Relaxed point defects in CdZnGe2P4 (I-4)

Each is one defect in a periodic cell, named by the atoms that it adds and removes. Nearby atoms may have rearranged, and its site needn't be the most stable one. Unless it was free, the lattice is the bulk crystal's, which may come from another functional.

One interstitial P atom (Cd6Ge12P25Zn6, atomic moments summing to 0.5 μB), loosely relaxed in r2SCAN:
49
Lattice="2.7972 -8.3916 -5.4084 2.7972 8.3916 -5.4084 8.3916 -2.7972 5.4084" pbc="T T T"
Zn 5.603 -2.784 -8.098
P 4.283 -4.309 -6.858
P 4.312 1.279 -6.869
P 6.94 -1.289 -6.821
Ge 5.611 -5.599 -5.456
Cd 8.381 -2.776 -5.371
Ge 5.593 -0.014 -5.425
Cd 2.969 8.308 -5.302
Ge 10.949 -0.083 -5.18
P 4.303 -1.396 -4.051
P 4.345 -6.889 -3.993
P 6.908 -4.307 -4.004
P 12.49 -4.228 -3.96
P 6.859 1.343 -4.003
P 4.268 4.303 -4.045
P 9.687 -1.342 -3.75
Zn 2.83 -0.036 -2.792
Ge 5.539 2.813 -2.762
Zn 8.293 5.53 -2.838
Ge 5.604 -8.382 -2.711
Zn 2.802 -5.591 -2.741
Zn 8.451 -5.649 -2.747
Ge 5.59 -2.843 -2.728
Ge 11.162 -2.804 -2.662
Zn 8.236 0.058 -2.56
P 1.47 -1.492 -1.489
P 4.09 1.504 -1.493
P 6.976 4.163 -1.497
P 7.09 -7.134 -1.397
P 4.11 -4.108 -1.423
P 9.71 -4.139 -1.411
P 6.97 -1.531 -1.361
P 9.695 1.582 -1.446
P 9.356 -10.099 -0.852
Cd 11.266 0.073 -0.161
Ge 2.772 -2.779 -0.06
Ge 8.435 2.998 -0.125
Cd 11.146 -5.681 -0.028
Cd 5.597 -5.612 -0.027
Ge 8.392 -2.802 -0.05
Cd 5.593 0.114 -0.039
P 9.86 -1.509 1.21
P 7.234 1.618 1.214
P 4.061 -1.411 1.314
P 9.631 -7.11 1.414
P 7.105 -4.109 1.377
Ge 8.67 0.102 2.337
Ge 8.381 -5.585 2.653
P 6.569 -0.54 2.831
